Relaxed structures: Pm-3n V3Si(110) on Pm-3m SrTiO3(110)

2 cells of V3Si(110) on 3 of SrTiO3(110), with [1-10] along [1-11]; the film is strained by +2.3% and +2.3% in the plane and −1.8% along its normal. The learned potential PET-MAD placed the film on the substrate, for up to three pairs of terminations. DFT then relaxed up to 6 Å on each side of the interface, with the rest of the substrate held and the rest of the film rigid, and the same atoms of each slab alone.

The interface (63 O, 16 Si, 21 Sr, 21 Ti and 48 V atoms), relaxed in r2SCAN+rVV10:
169
Lattice="3.902 5.5182 0 -7.804 5.5182 0 0 0 44.8" pbc="T T F"
O -5.85 4.438 6.517
O -1.948 4.438 6.517
O 1.954 4.438 6.517
O 0.002 2.602 7.423
O -3.9 8.12 7.423
O 0.002 8.12 7.423
Ti -1.95 3.034 7.546
Ti 1.952 3.034 7.546
Ti -1.95 8.552 7.546
Sr 0.002 0.075 7.599
Sr -3.901 5.593 7.599
Sr 0.001 5.593 7.599
O -5.852 6.721 8.836
O -1.95 6.721 8.836
O 1.952 6.721 8.836
O -1.952 3.964 9.096
O 1.951 3.964 9.096
O -1.952 9.482 9.096
O -3.902 5.501 10.331
O 0 5.502 10.331
Ti -5.851 5.583 10.323
Ti -1.949 5.583 10.323
Ti 1.953 5.583 10.323
O -3.902 11.02 10.331
Sr -3.901 2.793 10.369
Sr 0.001 2.793 10.369
Sr -3.901 8.312 10.369
O -1.951 1.38 11.716
O -5.853 4.139 11.716
O -1.951 4.139 11.716
O 1.951 4.139 11.716
O -5.853 6.898 11.716
O -1.951 6.898 11.716
Sr 0 0 13.095
O -3.902 2.759 13.095
Ti -1.951 2.759 13.095
O 0 2.759 13.095
Ti 1.951 2.759 13.095
Sr -3.902 5.518 13.095
Sr 0 5.518 13.095
O -3.902 8.277 13.095
Ti -1.951 8.277 13.095
O -1.951 1.38 14.475
O -5.853 4.139 14.475
O -1.951 4.139 14.475
O 1.951 4.139 14.475
O -5.853 6.898 14.475
O -1.951 6.898 14.475
O 0 0 15.854
Sr -3.902 2.759 15.854
Sr 0 2.759 15.854
Ti -5.853 5.518 15.854
O -3.902 5.518 15.854
Ti -1.951 5.518 15.854
O 0 5.518 15.854
Ti 1.951 5.518 15.854
Sr -3.902 8.277 15.854
O -1.951 1.38 17.234
O -5.853 4.139 17.234
O -1.951 4.139 17.234
O 1.951 4.139 17.234
O -5.853 6.898 17.234
O -1.951 6.898 17.234
Sr 0 0 18.614
O -3.902 2.759 18.614
Ti -1.951 2.759 18.614
O 0 2.759 18.614
Ti 1.951 2.759 18.614
Sr -3.902 5.518 18.614
Sr 0 5.518 18.614
O -3.902 8.277 18.614
Ti -1.951 8.277 18.614
O -5.838 4.153 20.035
O -1.95 4.206 19.974
O 1.923 4.151 20.031
O -1.913 1.438 20.081
O -5.859 6.921 20.074
O -1.982 6.971 20.09
Sr -3.905 2.774 21.296
Sr 0.015 2.753 21.276
Ti -1.922 5.527 21.348
Sr -3.902 8.284 21.306
Ti -5.885 5.505 21.363
Ti 1.942 5.521 21.367
O 0.013 5.647 21.358
O -3.921 10.957 21.4
O -3.904 5.521 21.457
O -1.737 4.056 22.655
O 1.759 4.145 22.837
O -1.836 1.303 22.936
O -5.877 4.159 22.868
O -6.027 6.865 22.899
O -1.928 6.769 22.982
Sr -3.92 5.511 23.94
O -3.915 8.145 23.94
O -3.91 2.794 23.986
Ti -2.046 2.82 24.022
Sr -0.026 0.026 24.12
Sr 0.014 5.481 24.099
Ti -5.741 8.276 24.081
Ti -1.961 8.276 24.121
O -0.021 2.765 24.845
O -2.065 4.385 25.265
O 2.367 4.259 25.71
O -2.422 9.526 25.728
V 1.252 2.807 26.48
V -1.405 2.881 26.494
V -5.687 5.607 26.674
V -2.155 5.564 26.684
V -3.985 9.557 27.186
V 1.926 5.515 27.279
V -1.912 8.287 27.259
V -0.002 6.975 27.419
V 0.481 1.331 28.08
V -0.531 4.173 28.091
V -4.388 6.878 28.052
V -3.443 4.285 28.159
Si -1.93 2.119 28.913
Si 1.916 3.436 28.909
Si -5.913 4.795 28.965
Si -1.947 6.272 29.01
V -0.465 8.313 29.65
V 3.371 5.502 29.652
V 0.496 5.555 29.68
V -3.484 8.271 29.655
V -0.014 2.763 30.546
V -5.868 6.917 30.541
V -1.966 4.153 30.557
V -3.922 5.542 30.556
V 2.431 4.152 31.349
V 1.449 6.919 31.342
V -1.482 6.925 31.382
V -2.453 9.669 31.371
Si -0.016 0.706 32.134
Si -3.918 3.465 32.134
Si -0.015 4.844 32.134
Si -3.917 7.603 32.134
V -1.476 2.783 32.928
V 1.443 2.769 32.926
V -5.378 5.542 32.928
V -2.459 5.528 32.926
V 1.936 5.537 33.738
V -0.013 6.913 33.739
V -1.966 8.296 33.738
V -3.915 9.672 33.739
V 0.482 1.409 34.591
V -0.511 4.143 34.59
V -3.42 4.168 34.591
V -4.413 6.902 34.59
Si -1.959 2.098 35.372
Si 1.926 3.454 35.371
Si -5.861 4.857 35.372
Si -1.976 6.213 35.371
V 3.337 5.45 36.109
V 0.531 5.623 36.11
V -0.565 8.209 36.109
V -3.371 8.382 36.11
V -0.016 2.777 36.965
V -1.964 4.155 36.962
V -3.918 5.536 36.965
V -5.866 6.915 36.962
V 2.384 4.096 37.852
V -1.518 6.855 37.852
V 1.491 6.979 37.85
V -2.411 9.738 37.85
Si -0.061 0.64 38.377
Si -3.963 3.399 38.377
Si 0.036 4.911 38.378
Si -3.866 7.67 38.378

The strained slab of Pm-3n V3Si(110) alone (16 Si and 48 V atoms), relaxed in r2SCAN+rVV10:
64
Lattice="3.902 5.5182 0 -7.804 5.5182 0 0 0 25.6" pbc="T T F"
V -1.612 2.698 6.905
V 1.527 2.999 6.904
V -5.514 5.457 6.905
V -2.375 5.758 6.904
V 1.905 5.609 7.766
V -0.045 6.989 7.766
V -1.996 8.368 7.766
V -3.947 9.748 7.766
V 0.494 1.542 8.257
V -0.583 4.158 8.257
V -3.408 4.302 8.257
V -4.485 6.917 8.257
Si -1.971 2.196 9.277
Si 1.881 3.504 9.277
Si -5.873 4.955 9.277
Si -2.021 6.264 9.277
V 0.447 5.616 9.969
V 3.365 5.603 9.969
V -3.455 8.375 9.969
V -0.537 8.362 9.969
V -0.045 2.85 10.85
V -1.996 4.23 10.851
V -3.947 5.609 10.85
V -5.898 6.989 10.851
V 2.391 4.226 11.664
V -1.511 6.985 11.664
V 1.422 6.993 11.664
V -2.48 9.752 11.664
Si -0.045 0.781 12.44
Si -3.947 3.54 12.44
Si -0.045 4.919 12.441
Si -3.947 7.678 12.441
V 1.414 2.844 13.232
V -1.505 2.858 13.234
V -5.407 5.617 13.234
V -2.488 5.603 13.232
V 1.906 5.612 14.044
V -0.043 6.988 14.045
V -1.996 8.371 14.044
V -3.945 9.747 14.045
V 0.453 1.484 14.897
V -3.449 4.244 14.897
V -0.541 4.218 14.897
V -4.443 6.977 14.897
Si -1.988 2.173 15.678
Si 1.897 3.529 15.678
Si -5.89 4.932 15.678
Si -2.005 6.288 15.678
V 3.308 5.525 16.415
V 0.501 5.698 16.416
V -0.594 8.284 16.415
V -3.401 8.457 16.416
V -0.045 2.852 17.271
V -1.993 4.231 17.269
V -3.947 5.611 17.271
V -5.895 6.99 17.269
V 2.354 4.171 18.158
V -1.548 6.93 18.158
V 1.462 7.054 18.156
V -2.44 9.813 18.156
Si -0.09 0.715 18.683
Si -3.992 3.474 18.683
Si 0.007 4.986 18.684
Si -3.895 7.745 18.684

The interface (63 O, 16 Si, 21 Sr, 21 Ti and 48 V atoms), relaxed in r2SCAN+rVV10:
169
Lattice="3.902 5.5182 0 -7.804 5.5182 0 0 0 46.08" pbc="T T F"
O -5.85 4.438 6.902
O -1.948 4.438 6.902
O 1.954 4.438 6.902
O 0.002 2.602 7.808
O -3.9 8.12 7.808
O 0.002 8.12 7.808
Ti -1.95 3.034 7.931
Ti 1.952 3.034 7.931
Ti -1.95 8.552 7.931
Sr 0.002 0.075 7.984
Sr -3.901 5.593 7.984
Sr 0.001 5.593 7.984
O -5.852 6.721 9.221
O -1.95 6.721 9.221
O 1.952 6.721 9.221
O -1.952 3.964 9.481
O 1.951 3.964 9.481
O -1.952 9.482 9.481
O -3.902 5.501 10.716
O 0 5.502 10.716
Ti -5.851 5.583 10.708
Ti -1.949 5.583 10.708
Ti 1.953 5.583 10.708
O -3.902 11.02 10.716
Sr -3.901 2.793 10.754
Sr 0.001 2.793 10.754
Sr -3.901 8.312 10.754
O -1.951 1.38 12.101
O -5.853 4.139 12.101
O -1.951 4.139 12.101
O 1.951 4.139 12.101
O -5.853 6.898 12.101
O -1.951 6.898 12.101
Sr 0 0 13.481
O -3.902 2.759 13.481
Ti -1.951 2.759 13.481
O 0 2.759 13.481
Ti 1.951 2.759 13.481
Sr -3.902 5.518 13.481
Sr 0 5.518 13.481
O -3.902 8.277 13.481
Ti -1.951 8.277 13.481
O -1.951 1.38 14.86
O -5.853 4.139 14.86
O -1.951 4.139 14.86
O 1.951 4.139 14.86
O -5.853 6.898 14.86
O -1.951 6.898 14.86
O 0 0 16.24
Sr -3.902 2.759 16.24
Sr 0 2.759 16.24
Ti -5.853 5.518 16.24
O -3.902 5.518 16.24
Ti -1.951 5.518 16.24
O 0 5.518 16.24
Ti 1.951 5.518 16.24
Sr -3.902 8.277 16.24
O -1.951 1.38 17.619
O -5.853 4.139 17.619
O -1.951 4.139 17.619
O 1.951 4.139 17.619
O -5.853 6.898 17.619
O -1.951 6.898 17.619
Sr 0 0 18.999
O -3.902 2.759 18.999
Ti -1.951 2.759 18.999
O 0 2.759 18.999
Ti 1.951 2.759 18.999
Sr -3.902 5.518 18.999
Sr 0 5.518 18.999
O -3.902 8.277 18.999
Ti -1.951 8.277 18.999
O 1.972 4.211 20.324
O -5.832 4.181 20.397
O -1.953 1.444 20.482
O -1.992 4.143 20.451
O -1.949 6.931 20.451
O -5.857 6.98 20.498
Sr -0.022 2.731 21.683
Sr -3.911 2.769 21.728
O 0.002 5.468 21.715
Ti 1.94 5.476 21.658
Sr -3.859 8.275 21.711
O -0.02 0.017 21.796
Ti -5.832 5.495 21.769
Ti -1.969 5.546 21.766
O -3.89 5.608 21.852
O 1.931 4.027 23.022
O -5.762 4.088 23.149
O -2.018 4.107 23.343
O -1.757 6.871 23.265
O -5.943 6.749 23.362
O 1.813 6.854 23.452
Sr 0.017 5.324 24.203
Sr 3.845 5.461 24.303
O -3.926 8.155 24.34
Ti 1.948 2.76 24.393
Sr -3.953 5.537 24.534
Ti -1.93 2.733 24.638
O -0.023 2.71 24.573
Ti -1.953 8.286 24.572
O -3.855 3.049 25.063
O 1.896 4.526 25.647
O -2.423 9.722 25.841
Si -1.45 6.27 26.674
O -1.857 2.484 26.816
Si -5.242 9.028 26.893
V -3.724 2.904 27.095
V -6.788 5.224 27.343
V 0.836 5.249 27.3
V -2.843 8.22 27.265
V -1.288 4.052 28.02
V -3.269 5.489 28.22
V -5.151 6.969 28.227
V 0.68 2.72 28.274
V -1.873 1.325 28.666
V -0.722 6.916 28.914
V -5.673 4.066 28.976
V -4.648 9.786 29.012
Si -3.228 3.405 29.717
Si 0.662 4.822 29.75
Si -3.185 7.582 29.747
Si -7.116 6.192 29.78
V -0.83 2.716 30.446
V -4.641 5.517 30.519
V -1.767 5.457 30.474
V -5.661 8.268 30.486
V 2.622 5.519 31.346
V 0.672 6.884 31.31
V -1.265 8.241 31.362
V -3.228 9.641 31.361
V -2.739 4.133 32.168
V 0.181 4.12 32.167
V -6.641 6.892 32.168
V -3.721 6.879 32.167
Si -1.28 2.058 32.959
Si -5.182 4.817 32.959
Si -1.279 6.196 32.959
Si -5.181 8.955 32.959
V 1.164 5.513 33.75
V -2.738 8.272 33.75
V -3.725 2.742 33.752
V -7.626 5.501 33.752
V 0.672 2.751 34.553
V -1.276 4.126 34.553
V -3.23 5.51 34.553
V -5.178 6.886 34.553
V -1.778 1.354 35.409
V -5.68 4.113 35.409
V -0.809 6.862 35.441
V -4.711 9.621 35.441
Si -3.225 3.447 36.15
Si 0.671 4.817 36.163
Si -7.127 6.206 36.15
Si -3.231 7.576 36.163
V -0.729 2.84 36.968
V -4.631 5.599 36.968
V -1.819 5.435 37.118
V -5.72 8.194 37.118
V 2.628 5.548 37.711
V 0.71 6.907 37.71
V -1.274 8.307 37.711
V -3.192 9.666 37.71
V -2.857 3.969 38.592
V 0.198 4.152 38.561
V -6.759 6.728 38.592
V -3.704 6.911 38.561
Si -1.254 2.094 39.252
Si -5.157 4.853 39.252

The strained slab of Pm-3n V3Si(110) alone (16 Si and 48 V atoms), relaxed in r2SCAN+rVV10:
64
Lattice="3.902 5.5182 0 -7.804 5.5182 0 0 0 25.6" pbc="T T F"
Si -1.312 6.111 6.465
Si -5.214 8.87 6.465
V 0.983 5.218 7.142
V -2.919 7.977 7.142
V -3.747 2.666 7.217
V -7.649 5.425 7.217
V 0.66 2.724 8.034
V -1.263 4.085 8.034
V -3.241 5.484 8.034
V -5.165 6.844 8.034
V 2.082 6.777 8.657
V -0.748 6.914 8.747
V -1.82 9.536 8.657
V -4.65 9.673 8.747
Si -3.236 3.394 9.599
Si 0.684 4.799 9.603
Si -7.138 6.154 9.599
Si -3.218 7.558 9.603
V -0.792 2.712 10.315
V -4.694 5.471 10.315
V -1.774 5.461 10.335
V -5.676 8.22 10.335
V 2.623 5.484 11.198
V 0.684 6.855 11.198
V -1.279 8.243 11.198
V -3.218 9.614 11.198
V -2.732 4.108 12.01
V 0.188 4.095 12.009
V -6.634 6.867 12.01
V -3.714 6.854 12.009
Si -1.272 2.033 12.801
Si -5.174 4.792 12.801
Si -1.272 6.171 12.801
Si -5.174 8.93 12.801
V -3.717 2.717 13.594
V -7.619 5.476 13.594
V 1.171 5.488 13.592
V -2.731 8.247 13.592
V 0.679 2.726 14.395
V -1.269 4.101 14.395
V -3.223 5.485 14.395
V -5.171 6.86 14.395
V -1.77 1.329 15.252
V -5.673 4.088 15.252
V -0.802 6.837 15.284
V -4.704 9.596 15.284
Si -3.218 3.422 15.993
Si 0.678 4.792 16.005
Si -7.12 6.181 15.993
Si -3.224 7.551 16.005
V -0.722 2.815 16.81
V -4.624 5.574 16.81
V -1.811 5.41 16.96
V -5.713 8.169 16.96
V 2.635 5.523 17.553
V 0.717 6.882 17.552
V -1.267 8.282 17.553
V -3.185 9.641 17.552
V -2.85 3.944 18.434
V 0.206 4.127 18.403
V -6.752 6.703 18.434
V -3.696 6.886 18.403
Si -1.247 2.069 19.095
Si -5.149 4.828 19.095

The interface (63 O, 16 Si, 21 Sr, 21 Ti and 48 V atoms), relaxed in r2SCAN+rVV10:
169
Lattice="3.902 5.5182 0 -7.804 5.5182 0 0 0 46.08" pbc="T T F"
O -5.85 4.438 7.078
O -1.948 4.438 7.078
O 1.954 4.438 7.078
O 0.002 2.602 7.984
O -3.9 8.12 7.984
O 0.002 8.12 7.984
Ti -1.95 3.034 8.107
Ti 1.952 3.034 8.107
Ti -1.95 8.552 8.107
Sr 0.002 0.075 8.16
Sr -3.901 5.593 8.16
Sr 0.001 5.593 8.16
O -5.852 6.721 9.397
O -1.95 6.721 9.397
O 1.952 6.721 9.397
O -1.952 3.964 9.657
O 1.951 3.964 9.657
O -1.952 9.482 9.657
Sr -3.901 2.793 10.93
Sr 0.001 2.793 10.93
O -3.902 5.501 10.892
O 0 5.502 10.892
Ti -5.851 5.583 10.884
Ti -1.949 5.583 10.884
Ti 1.953 5.583 10.884
Sr -3.901 8.312 10.93
O -3.902 11.02 10.892
O -1.951 1.38 12.277
O -5.853 4.139 12.277
O -1.951 4.139 12.277
O 1.951 4.139 12.277
O -5.853 6.898 12.277
O -1.951 6.898 12.277
Sr 0 0 13.656
O -3.902 2.759 13.656
Ti -1.951 2.759 13.656
O 0 2.759 13.656
Ti 1.951 2.759 13.656
Sr -3.902 5.518 13.656
Sr 0 5.518 13.656
O -3.902 8.277 13.656
Ti -1.951 8.277 13.656
O -1.951 1.38 15.036
O -5.853 4.139 15.036
O -1.951 4.139 15.036
O 1.951 4.139 15.036
O -5.853 6.898 15.036
O -1.951 6.898 15.036
O 0 0 16.416
Sr -3.902 2.759 16.416
Sr 0 2.759 16.416
Ti -5.853 5.518 16.416
O -3.902 5.518 16.416
Ti -1.951 5.518 16.416
O 0 5.518 16.416
Ti 1.951 5.518 16.416
Sr -3.902 8.277 16.416
O -1.951 1.38 17.795
O -5.853 4.139 17.795
O -1.951 4.139 17.795
O 1.951 4.139 17.795
O -5.853 6.898 17.795
O -1.951 6.898 17.795
Sr 0 0 19.175
O -3.902 2.759 19.175
Ti -1.951 2.759 19.175
O 0 2.759 19.175
Ti 1.951 2.759 19.175
Sr -3.902 5.518 19.175
Sr 0 5.518 19.175
O -3.902 8.277 19.175
Ti -1.951 8.277 19.175
O -5.847 4.207 20.519
O -1.965 4.204 20.509
O -1.939 1.433 20.636
O 1.961 4.167 20.563
O -5.854 6.955 20.649
O -1.956 6.968 20.656
Sr -3.896 2.755 21.875
Sr -0.005 2.759 21.915
Ti -5.858 5.519 21.909
Ti -1.968 5.51 21.914
O 0.007 5.516 21.941
Ti 1.952 5.521 21.919
Sr -3.935 8.287 21.894
O -7.798 5.514 21.963
O -3.904 5.542 21.978
O -1.946 3.958 23.156
O -1.92 9.485 23.181
O 1.965 4.093 23.338
O -5.886 6.737 23.53
O -1.917 6.676 23.525
O 1.962 6.789 23.471
Ti -2.015 2.824 24.618
Sr 0.057 5.494 24.563
Sr 3.856 5.544 24.638
O -3.887 8.156 24.572
Ti -2.029 8.271 24.554
O 0.02 2.719 24.678
Ti 1.899 2.761 24.689
Sr -3.983 5.46 24.706
O 0.005 8.235 24.691
O -1.86 4.42 25.72
O -6.032 4.295 25.807
O 2.015 4.206 26.192
Si 1.972 6.654 27.232
Si -1.848 5.067 27.26
Si -5.715 7.37 27.266
Si -1.859 9.147 27.319
V 0.691 4.158 27.729
V -0.371 7.209 27.807
V -4.475 9.88 27.76
V -3.339 6.947 27.927
V 0.058 1.526 28.701
V -1.896 2.981 28.842
V -3.813 4.331 28.751
V -5.756 5.627 28.941
V 1.494 5.627 29.445
V -1.331 5.749 29.54
V -2.447 8.405 29.545
V -5.287 8.498 29.461
Si 0.099 3.619 30.3
Si 0.049 7.752 30.33
Si -3.897 10.502 30.317
Si -3.801 6.39 30.379
V -1.399 1.565 31.072
V -5.305 4.305 31.096
V -2.349 4.285 31.089
V -6.288 7.054 31.088
V 2.01 4.305 31.922
V 0.066 5.68 31.929
V -1.874 7.063 31.95
V -3.834 8.453 31.952
V -3.343 2.932 32.773
V -0.427 2.921 32.774
V -7.245 5.691 32.773
V -4.329 5.68 32.774
Si -1.886 4.997 33.564
Si 2.017 6.375 33.565
Si -5.788 7.756 33.564
Si -1.885 9.134 33.565
V 0.561 4.318 34.32
V -3.341 7.077 34.32
V -0.43 7.054 34.319
V -4.332 9.814 34.319
V 0.066 1.547 35.142
V -1.885 2.925 35.143
V -3.836 4.306 35.142
V -5.787 5.685 35.143
V -1.405 5.673 36.03
V 1.536 5.697 36.029
V -5.307 8.433 36.03
V -2.366 8.456 36.029
Si 0.059 3.605 36.715
Si -3.843 6.364 36.715
Si 0.07 7.763 36.714
Si -3.832 10.522 36.714
V -1.336 1.636 37.696
V -2.435 4.218 37.697
V -5.238 4.395 37.696
V -6.337 6.977 37.697
V 2.016 4.304 38.249
V 0.062 5.684 38.246
V -1.886 7.064 38.249
V -3.84 8.443 38.246
V -3.429 2.809 39.083
V -0.335 3.037 39.084
V -7.331 5.568 39.083
V -4.236 5.796 39.084

The strained slab of Pm-3n V3Si(110) alone (16 Si and 48 V atoms), relaxed in r2SCAN+rVV10:
64
Lattice="3.902 5.5182 0 -7.804 5.5182 0 0 0 25.6" pbc="T T F"
Si -1.823 5.134 6.877
Si 1.937 6.313 6.877
Si -5.725 7.893 6.877
Si -1.965 9.072 6.877
V 0.496 4.275 7.436
V -3.406 7.034 7.436
V -0.382 7.172 7.436
V -4.284 9.931 7.436
V 0.056 1.586 8.255
V -1.895 2.965 8.254
V -3.846 4.345 8.255
V -5.797 5.724 8.254
V 1.46 5.643 9.173
V -1.35 5.807 9.173
V -2.442 8.402 9.173
V -5.252 8.566 9.173
Si 0.041 3.636 9.919
Si -3.861 6.395 9.919
Si 0.07 7.813 9.918
Si -3.833 10.572 9.918
V -1.396 1.602 10.691
V -2.395 4.328 10.691
V -5.298 4.361 10.691
V -6.297 7.088 10.691
V 2.007 4.345 11.546
V 0.056 5.724 11.547
V -1.895 7.104 11.546
V -3.846 8.484 11.547
V -3.353 2.971 12.373
V -0.437 2.96 12.374
V -7.255 5.73 12.373
V -4.339 5.719 12.374
Si -1.896 5.035 13.165
Si 2.007 6.414 13.165
Si -5.798 7.794 13.165
Si -1.895 9.173 13.165
V 0.551 4.356 13.921
V -3.351 7.116 13.921
V -0.44 7.093 13.92
V -4.342 9.852 13.92
V 0.056 1.585 14.743
V -1.895 2.964 14.743
V -3.846 4.344 14.743
V -5.797 5.723 14.743
V -1.415 5.712 15.631
V 1.527 5.735 15.63
V -5.317 8.471 15.631
V -2.375 8.495 15.63
Si 0.049 3.644 16.316
Si -3.853 6.403 16.316
Si 0.06 7.802 16.315
Si -3.842 10.561 16.315
V -1.345 1.674 17.297
V -2.445 4.257 17.297
V -5.247 4.433 17.297
V -6.347 7.016 17.297
V 2.006 4.343 17.849
V 0.052 5.723 17.846
V -1.896 7.102 17.849
V -3.85 8.482 17.846
V -3.439 2.848 18.683
V -0.344 3.075 18.684
V -7.341 5.607 18.683
V -4.246 5.834 18.684
